Relaxed structures: Imma Ca3GeO(110) on Pnma SrZnO2(001)

2 cells of Ca3GeO(110) on 4 of SrZnO2(001), with [001] along [1-10]; the film is strained by +0.5% and +0.1% in the plane and −0.1% along its normal. The learned potential PET-MAD placed the film on the substrate, for up to three pairs of terminations. DFT then relaxed up to 6 Å on each side of the interface, with the rest of the substrate held and the rest of the film rigid, and the same atoms of each slab alone.

The interface (54 Ca, 18 Ge, 82 O, 32 Sr and 32 Zn atoms), relaxed in r2SCAN+rVV10:
218
Lattice="3.3329 5.7911 0 -9.9988 5.7911 0 0 0 60.48" pbc="T T F"
O -7.498 4.408 7.233
O -4.165 4.408 7.233
O -0.833 4.408 7.233
O 2.5 4.408 7.233
Zn -5.832 3.937 7.931
Zn -2.499 3.937 7.931
Zn 0.834 3.937 7.931
Zn -5.832 9.729 7.931
Sr -0.833 0.884 8.185
Sr -7.499 6.675 8.185
Sr -4.166 6.675 8.185
Sr -0.833 6.675 8.185
O -2.501 2.442 9.231
O 0.832 2.442 9.231
O -5.834 8.233 9.231
O -2.501 8.233 9.231
O -9.167 5.423 9.556
O -5.834 5.423 9.556
O -2.501 5.423 9.556
O 0.832 5.423 9.556
Sr -4.166 3.903 10.67
Sr -0.833 3.903 10.67
Sr -7.499 9.694 10.67
Sr -4.166 9.694 10.67
Zn -9.165 6.896 10.793
Zn -5.832 6.896 10.793
Zn -2.499 6.896 10.793
Zn 0.834 6.896 10.793
O -0.832 1.493 11.769
O -7.498 7.284 11.769
O -4.165 7.284 11.769
O -0.832 7.284 11.769
O -5.833 4.286 12.656
O -2.5 4.286 12.656
O 0.833 4.286 12.656
O -5.833 10.077 12.656
Sr -2.5 1.783 13.688
Sr 0.833 1.783 13.688
Zn -7.499 4.606 13.674
Zn -4.166 4.606 13.674
Zn -0.833 4.606 13.674
Zn 2.5 4.606 13.674
Sr -5.833 7.574 13.688
Sr -2.5 7.574 13.688
O -7.499 6.081 14.943
O -4.166 6.081 14.943
O -0.833 6.081 14.943
O 2.5 6.081 14.943
O -4.166 3.185 15.116
O -0.833 3.185 15.116
O -7.499 8.976 15.116
O -4.166 8.976 15.116
Zn -0.833 1.711 16.385
Sr -5.833 4.679 16.371
Sr -2.5 4.679 16.371
Sr 0.833 4.679 16.371
Zn -7.499 7.502 16.385
Zn -4.166 7.502 16.385
Zn -0.833 7.502 16.385
Sr -5.833 10.47 16.371
O -9.165 7.182 17.402
O -5.833 7.182 17.402
O -2.5 7.182 17.402
O 0.833 7.182 17.402
O -7.499 4.4 18.316
O -4.166 4.4 18.316
O -0.833 4.4 18.316
O 2.5 4.4 18.316
Sr -0.833 1.112 19.347
Zn -5.833 4.08 19.333
Zn -2.5 4.08 19.333
Zn 0.833 4.08 19.333
Sr -7.499 6.903 19.347
Sr -4.166 6.903 19.347
Sr -0.833 6.903 19.347
Zn -5.833 9.871 19.333
O -2.5 2.606 20.602
O 0.833 2.606 20.602
O -5.833 8.397 20.602
O -2.5 8.397 20.602
O -9.165 5.501 20.775
O -5.833 5.501 20.775
O -2.5 5.501 20.775
O 0.833 5.501 20.775
Sr -4.166 4.008 22.03
Sr -0.833 4.008 22.03
Zn -9.165 6.976 22.044
Zn -5.833 6.976 22.044
Zn -2.5 6.976 22.044
Zn 0.833 6.976 22.044
Sr -7.499 9.799 22.03
Sr -4.166 9.799 22.03
O -0.833 1.505 23.061
O -7.499 7.296 23.061
O -4.166 7.296 23.061
O -0.833 7.296 23.061
O -5.834 4.323 23.955
O -2.533 4.31 23.961
O 0.878 4.283 23.998
O -5.843 10.081 23.993
Sr -2.504 1.782 24.994
Sr 0.821 1.793 24.99
Zn -7.491 4.613 24.985
Zn -0.841 4.59 24.955
Zn -4.191 4.66 24.996
Zn 2.521 4.658 25.02
Sr -5.814 7.586 24.988
Sr -2.505 7.574 24.991
O -0.841 6.077 26.147
O -7.495 6.102 26.242
O -0.849 3.154 26.348
O -4.195 3.233 26.401
O -4.271 6.102 26.366
O 2.604 6.083 26.362
O -4.146 8.96 26.379
O -7.478 8.967 26.514
Zn -7.493 7.495 27.65
Zn -0.84 7.514 27.596
Sr -5.879 4.632 27.713
Sr -2.521 4.656 27.663
Sr 0.826 4.688 27.693
Sr -5.787 10.428 27.738
Zn -0.974 1.81 27.792
Zn -4.016 7.547 27.807
O 0.69 6.962 28.523
O -2.331 6.914 28.555
O -7.512 6.439 29.149
O -0.634 3.142 29.257
O -4.391 8.84 29.278
Ca 0.964 1.998 30.494
Ca -5.845 7.533 30.535
Ca -2.554 7.815 30.539
Ca -2.367 1.858 30.573
Ge -4.232 4.769 30.674
Ge 2.505 4.795 30.714
Ca -7.679 4.755 30.797
Ca -0.898 4.753 30.801
O -0.857 6.774 31.922
O -7.525 6.779 32.056
Ca -4.088 2.918 33.316
Ge -0.855 2.944 33.335
Ca -9.299 6 33.308
Ca -2.644 5.952 33.269
Ca -7.359 8.719 33.348
Ca -5.966 5.679 33.38
Ca 0.712 5.699 33.37
Ge -4.186 8.7 33.369
O -4.177 4.873 34.689
O 2.481 4.891 34.697
Ca -0.994 1.083 35.918
Ca -4.327 6.874 35.918
Ca -2.377 4.141 36.036
Ge -7.516 6.797 36.035
Ge -0.85 6.797 36.035
Ca -5.71 9.932 36.036
Ca -5.706 3.811 36.152
Ca 0.96 3.811 36.152
O -0.849 2.93 37.39
O -4.182 8.721 37.39
Ca -2.661 2.049 38.627
Ca -5.994 7.84 38.627
Ca 0.676 1.718 38.744
Ge -4.183 4.853 38.744
Ge 2.482 4.853 38.744
Ca -2.657 7.509 38.744
Ca -7.372 4.776 38.862
Ca -0.706 4.776 38.862
O -7.517 6.791 40.099
O -0.851 6.791 40.099
Ca -4.329 3.014 41.335
Ca -7.662 8.805 41.335
Ge -0.851 2.937 41.452
Ca -5.711 6.072 41.454
Ca 0.955 6.072 41.454
Ge -4.184 8.728 41.452
Ca -9.04 5.742 41.57
Ca -2.374 5.742 41.57
O -4.184 4.861 42.807
O 2.482 4.861 42.807
Ca -5.995 3.98 44.044
Ca 0.671 3.98 44.044
Ca -2.658 3.649 44.161
Ge -7.518 6.784 44.162
Ge -0.852 6.784 44.162
Ca -5.991 9.44 44.161
Ca -0.707 0.916 44.279
Ca -4.04 6.707 44.279
O -0.852 2.931 45.516
O -4.185 8.722 45.516
Ca -7.663 4.945 46.753
Ca -0.997 4.945 46.753
Ca 0.954 2.212 46.871
Ge -4.186 4.868 46.87
Ge 2.48 4.868 46.87
Ca -2.379 8.003 46.871
Ca -2.375 1.882 46.987
Ca -5.708 7.673 46.987
O -7.506 6.789 48.188
O -0.853 6.808 48.193
Ca 0.685 5.577 49.494
Ca -9.27 5.896 49.451
Ge -4.173 8.711 49.51
Ca -3.971 2.889 49.617
Ge -0.866 2.955 49.554
Ca -2.684 6.054 49.558
Ca -6.012 5.558 49.658
Ca -7.303 8.646 49.66
O 2.507 4.856 50.936
O -4.223 4.797 51.083
Ca -0.925 1.073 51.997
Ge -0.594 6.615 52.126
Ge -7.794 6.911 52.091
Ca 0.987 3.847 52.248
Ca -2.367 4.192 52.157
Ca -5.511 9.923 52.329
Ca -2.391 8.965 52.367
Ca -4.882 6.718 52.554
O -4.219 8.557 53.263

The strained slab of Imma Ca3GeO(110) alone (54 Ca, 18 Ge and 18 O atoms), relaxed in r2SCAN+rVV10:
90
Lattice="3.3329 5.7911 0 -9.9988 5.7911 0 0 0 38.4" pbc="T T F"
O -0.989 2.789 7.383
Ca 1.095 7.079 8.09
Ca 0.843 2.356 8.318
Ca -1.546 4.577 8.277
Ca -7.661 4.974 8.408
Ge -4.471 4.984 8.525
Ca -2.315 8.004 8.472
Ca -5.756 7.698 8.642
Ge -7.274 10.445 8.576
O -0.878 6.706 9.558
O -7.535 6.797 9.722
Ca 0.664 5.533 10.992
Ca -9.353 5.963 11
Ca -2.639 5.956 11.036
Ca -3.908 2.862 11.105
Ge -0.867 2.915 11.134
Ge -4.145 8.701 11.064
Ca -6 5.584 11.158
Ca -7.417 8.659 11.203
O -4.174 4.853 12.446
O 2.476 4.849 12.454
Ca -0.998 1.063 13.666
Ca -4.331 6.854 13.666
Ca -2.381 4.121 13.784
Ge -7.52 6.777 13.783
Ge -0.854 6.777 13.783
Ca -5.714 9.912 13.784
Ca -5.71 3.791 13.9
Ca 0.956 3.791 13.9
O -0.853 2.91 15.138
O -4.186 8.701 15.138
Ca -2.665 2.029 16.375
Ca -5.997 7.82 16.375
Ca 0.672 1.698 16.492
Ge -4.187 4.833 16.492
Ge 2.479 4.833 16.492
Ca -2.66 7.489 16.492
Ca -7.375 4.757 16.61
Ca -0.71 4.756 16.61
O -7.521 6.771 17.847
O -0.855 6.771 17.847
Ca -4.333 2.994 19.083
Ca -7.665 8.785 19.083
Ge -0.855 2.917 19.2
Ca -5.715 6.052 19.202
Ca 0.951 6.052 19.202
Ge -4.188 8.708 19.2
Ca -9.044 5.722 19.318
Ca -2.378 5.722 19.318
O -4.187 4.841 20.555
O 2.478 4.841 20.555
Ca -5.999 3.96 21.792
Ca 0.667 3.96 21.792
Ca -2.662 3.629 21.909
Ge -7.521 6.764 21.91
Ge -0.856 6.764 21.91
Ca -5.995 9.421 21.909
Ca -0.711 0.896 22.027
Ca -4.044 6.688 22.027
O -0.856 2.911 23.264
O -4.189 8.702 23.264
Ca -7.667 4.925 24.501
Ca -1.001 4.925 24.501
Ca 0.95 2.192 24.619
Ge -4.19 4.848 24.618
Ge 2.476 4.848 24.618
Ca -2.383 7.983 24.619
Ca -2.379 1.862 24.735
Ca -5.712 7.653 24.735
O -7.51 6.769 25.936
O -0.857 6.788 25.941
Ca 0.681 5.557 27.242
Ca -9.273 5.877 27.199
Ge -0.87 2.936 27.302
Ca -2.688 6.034 27.306
Ge -4.176 8.691 27.258
Ca -3.975 2.869 27.365
Ca -6.016 5.538 27.406
Ca -7.307 8.626 27.408
O 2.503 4.837 28.684
O -4.227 4.777 28.831
Ca -0.929 1.054 29.745
Ge -7.798 6.891 29.839
Ca -2.371 4.172 29.905
Ge -0.598 6.595 29.874
Ca 0.983 3.827 29.996
Ca -2.394 8.945 30.115
Ca -5.515 9.904 30.077
Ca -4.886 6.698 30.302
O -4.223 8.537 31.011

The interface (54 Ca, 18 Ge, 82 O, 32 Sr and 32 Zn atoms), relaxed in r2SCAN+rVV10:
218
Lattice="3.3329 5.7911 0 -9.9988 5.7911 0 0 0 60.48" pbc="T T F"
O -7.498 4.408 6.585
O -4.165 4.408 6.585
O -0.833 4.408 6.585
O 2.5 4.408 6.585
Zn -5.832 3.937 7.283
Zn -2.499 3.937 7.283
Zn 0.834 3.937 7.283
Zn -5.832 9.729 7.283
Sr -0.833 0.884 7.538
Sr -7.499 6.675 7.538
Sr -4.166 6.675 7.538
Sr -0.833 6.675 7.538
O -2.501 2.442 8.584
O 0.832 2.442 8.584
O -5.834 8.233 8.584
O -2.501 8.233 8.584
O -9.167 5.423 8.908
O -5.834 5.423 8.908
O -2.501 5.423 8.908
O 0.832 5.423 8.908
Sr -4.166 3.903 10.023
Sr -0.833 3.903 10.023
Sr -7.499 9.694 10.023
Sr -4.166 9.694 10.023
Zn -9.165 6.896 10.146
Zn -5.832 6.896 10.146
Zn -2.499 6.896 10.146
Zn 0.834 6.896 10.146
O -0.832 1.493 11.122
O -7.498 7.284 11.122
O -4.165 7.284 11.122
O -0.832 7.284 11.122
O -5.833 4.286 12.009
O -2.5 4.286 12.009
O 0.833 4.286 12.009
O -5.833 10.077 12.009
Sr -2.5 1.783 13.041
Sr 0.833 1.783 13.041
Zn -7.499 4.606 13.026
Zn -4.166 4.606 13.026
Zn -0.833 4.606 13.026
Zn 2.5 4.606 13.026
Sr -5.833 7.574 13.041
Sr -2.5 7.574 13.041
O -7.499 6.081 14.296
O -4.166 6.081 14.296
O -0.833 6.081 14.296
O 2.5 6.081 14.296
O -4.166 3.185 14.468
O -0.833 3.185 14.468
O -7.499 8.976 14.468
O -4.166 8.976 14.468
Zn -0.833 1.711 15.738
Sr -5.833 4.679 15.723
Sr -2.5 4.679 15.723
Sr 0.833 4.679 15.723
Zn -7.499 7.502 15.738
Zn -4.166 7.502 15.738
Zn -0.833 7.502 15.738
Sr -5.833 10.47 15.723
O -9.165 7.182 16.755
O -5.833 7.182 16.755
O -2.5 7.182 16.755
O 0.833 7.182 16.755
O -7.499 4.4 17.668
O -4.166 4.4 17.668
O -0.833 4.4 17.668
O 2.5 4.4 17.668
Sr -0.833 1.112 18.7
Zn -5.833 4.08 18.685
Zn -2.5 4.08 18.685
Zn 0.833 4.08 18.685
Sr -7.499 6.903 18.7
Sr -4.166 6.903 18.7
Sr -0.833 6.903 18.7
Zn -5.833 9.871 18.685
O -2.5 2.606 19.955
O 0.833 2.606 19.955
O -5.833 8.397 19.955
O -2.5 8.397 19.955
O -9.165 5.501 20.127
O -5.833 5.501 20.127
O -2.5 5.501 20.127
O 0.833 5.501 20.127
Sr -4.166 4.008 21.382
Sr -0.833 4.008 21.382
Zn -9.165 6.976 21.397
Zn -5.833 6.976 21.397
Zn -2.5 6.976 21.397
Zn 0.833 6.976 21.397
Sr -7.499 9.799 21.382
Sr -4.166 9.799 21.382
O -0.833 1.505 22.414
O -7.499 7.296 22.414
O -4.166 7.296 22.414
O -0.833 7.296 22.414
O -2.528 4.28 23.328
O 0.848 4.265 23.284
O -5.831 4.356 23.294
O -5.808 10.172 23.327
Zn -0.831 4.652 24.236
Zn -4.19 4.71 24.297
Zn 2.491 4.724 24.26
Zn -7.456 4.776 24.293
Sr -5.817 7.726 24.322
Sr -2.537 1.865 24.436
Sr 0.84 1.88 24.355
Sr -2.453 7.649 24.435
O -0.81 6.087 25.451
O -4.261 6.212 25.575
O 2.543 6.161 25.566
O -7.443 6.235 25.653
O -4.12 9.15 25.742
O -4.191 3.301 25.815
O -0.807 3.25 25.839
O -7.529 9.131 25.759
Sr -2.496 4.816 26.817
Sr 0.787 4.878 26.829
Sr -5.802 4.823 26.903
Sr -5.827 10.6 26.862
Zn -0.775 1.772 27.117
Zn -7.43 7.731 27.14
Zn -4.188 7.68 27.065
O -2.533 7.025 27.749
Zn -0.873 8.107 27.653
O 0.859 7.056 27.869
O -9.078 7.177 28.029
O -5.762 8.253 28.079
Ge -4.483 3.891 29.673
Ca -2.785 6.611 29.878
Ca 0.657 7.271 30.027
Ca -4.863 9.188 30.017
Ca -8.751 7.304 30.24
O -8.045 5.387 30.927
O -0.993 5.98 31.13
Ca -6.029 5.218 31.985
Ca -2.588 4.594 32.284
Ge -1.047 1.877 32.445
Ca 0.617 4.894 32.426
Ge -4.334 7.707 32.481
Ca -1.313 7.747 32.516
Ca -5.957 10.826 32.745
O -4.376 3.909 33.707
O 2.242 4.01 33.815
Ca 0.58 2.782 34.862
Ca -6.234 8.398 34.868
Ca -4.227 5.818 35.037
Ca -2.904 8.98 35
Ca -2.839 2.77 35.087
Ge -1.063 5.786 35.081
Ge -7.765 5.803 35.229
Ca 2.25 5.676 35.293
O -1.093 1.953 36.413
O -4.426 7.744 36.413
Ca -1.238 3.967 37.649
Ca -4.571 9.758 37.649
Ge -4.427 3.89 37.766
Ge 2.239 3.89 37.766
Ca -9.286 7.026 37.768
Ca -2.62 7.026 37.768
Ca -5.949 6.695 37.884
Ca 0.717 6.695 37.884
O -7.759 5.814 39.121
O -1.093 5.814 39.121
Ca -2.904 4.933 40.358
Ca -6.237 10.725 40.358
Ge -1.094 1.946 40.476
Ca -6.233 4.603 40.475
Ca 0.433 4.603 40.475
Ge -4.427 7.737 40.476
Ca -7.615 7.661 40.593
Ca -0.949 7.661 40.593
O -4.428 3.884 41.83
O -7.761 9.675 41.83
Ca -4.572 5.899 43.066
Ca 2.094 5.899 43.066
Ca -2.622 3.166 43.185
Ge -7.761 5.821 43.183
Ge -1.095 5.821 43.183
Ca -5.954 8.957 43.185
Ca 0.715 2.835 43.301
Ca -2.618 8.626 43.301
O -1.094 1.954 44.538
O -4.427 7.745 44.538
Ca -6.238 6.864 45.775
Ca 0.428 6.864 45.775
Ge -4.428 3.877 45.893
Ca -9.567 6.534 45.893
Ca -2.901 6.534 45.893
Ge -7.761 9.669 45.893
Ca -0.95 3.801 46.011
Ca -4.283 9.592 46.011
O -7.762 5.815 47.247
O -1.096 5.815 47.247
Ge -1.108 1.959 48.549
Ge -4.454 7.72 48.526
Ca -7.906 7.83 48.484
Ca -1.24 7.83 48.484
Ca 0.721 5.125 48.567
Ca -2.661 4.795 48.748
Ca -5.966 5.101 48.651
Ca -5.961 10.55 48.753
O 2.212 3.895 49.891
O -4.428 3.87 50.039
Ca 0.389 2.996 50.973
Ca -2.996 8.686 51.081
Ge -1.155 5.857 51.171
Ge -7.787 5.678 51.311
Ca -2.818 2.644 51.352
Ca -6.393 8.391 51.36
Ca 2.275 5.722 51.55
Ca -4.376 5.811 51.616
O -4.507 7.832 52.459
O -0.918 2.215 52.63
Ca -0.598 4.366 53.663
Ca -9.195 7.077 53.815
Ge 2.244 3.908 53.856
Ca -4.892 9.333 53.92

The strained slab of Imma Ca3GeO(110) alone (54 Ca, 18 Ge and 18 O atoms), relaxed in r2SCAN+rVV10:
90
Lattice="3.3329 5.7911 0 -9.9988 5.7911 0 0 0 38.4" pbc="T T F"
Ca -2.921 6.437 7.118
Ge -4.475 3.783 7.206
Ca -4.016 9.952 7.174
Ca 0.566 7.284 7.32
O -1.072 5.985 8.403
O -7.69 5.747 8.558
Ca -7.813 7.785 9.352
Ca -2.539 4.439 9.559
Ca -5.813 5.22 9.672
Ge -4.496 7.948 9.669
Ge -1.038 1.805 9.796
Ca -1.5 7.778 9.773
Ca 0.536 5.102 9.855
Ca -5.896 10.733 9.933
O 2.219 3.867 10.976
O -4.375 3.912 11.09
Ca 0.514 2.863 12.257
Ca -6.2 8.451 12.329
Ca -2.861 2.706 12.406
Ca -4.127 5.8 12.445
Ge -1.061 5.791 12.411
Ca -2.875 8.997 12.386
Ge -7.751 5.854 12.483
Ca 2.344 5.683 12.559
O -1.07 1.962 13.747
O -4.403 7.753 13.747
Ca -1.215 3.976 14.983
Ca -4.548 9.767 14.983
Ge -4.404 3.899 15.1
Ca -9.263 7.034 15.102
Ca -2.597 7.034 15.102
Ge -7.736 9.69 15.1
Ca -5.926 6.704 15.218
Ca 0.74 6.704 15.218
O -7.735 5.823 16.456
O -1.07 5.823 16.456
Ca -2.881 4.942 17.692
Ca -6.214 10.733 17.692
Ge -1.071 1.955 17.81
Ca -6.21 4.611 17.81
Ca 0.456 4.611 17.81
Ge -4.404 7.746 17.81
Ca -7.592 7.669 17.928
Ca -0.926 7.669 17.928
O -4.404 3.893 19.164
O -7.737 9.684 19.164
Ca -4.549 5.907 20.401
Ca 2.117 5.907 20.401
Ca -2.598 3.174 20.519
Ge -7.738 5.83 20.518
Ge -1.072 5.83 20.518
Ca -5.931 8.965 20.519
Ca 0.739 2.844 20.635
Ca -2.594 8.635 20.635
O -1.071 1.963 21.873
O -4.404 7.754 21.873
Ca -6.215 6.873 23.11
Ca 0.451 6.873 23.11
Ge -4.405 3.886 23.227
Ca -9.544 6.542 23.227
Ca -2.878 6.542 23.227
Ge -7.738 9.677 23.227
Ca -0.927 3.809 23.345
Ca -4.26 9.6 23.345
O -7.738 5.824 24.582
O -1.073 5.824 24.582
Ca -7.883 7.838 25.818
Ca -1.217 7.838 25.818
Ge -1.085 1.968 25.883
Ca 0.745 5.133 25.901
Ge -4.43 7.729 25.86
Ca -5.943 5.11 25.986
Ca -2.637 4.803 26.083
Ca -5.938 10.558 26.087
O 2.235 3.904 27.225
O -4.405 3.879 27.373
Ca 0.412 3.004 28.308
Ca -2.973 8.694 28.416
Ge -1.132 5.866 28.505
Ge -7.764 5.686 28.645
Ca -2.795 2.653 28.687
Ca -6.369 8.4 28.695
Ca 2.298 5.731 28.884
Ca -4.352 5.819 28.951
O -4.484 7.841 29.793
O -0.895 2.223 29.964
Ca -0.574 4.375 30.997
Ca -9.171 7.086 31.149
Ge -7.732 9.708 31.19
Ca -4.868 9.342 31.254
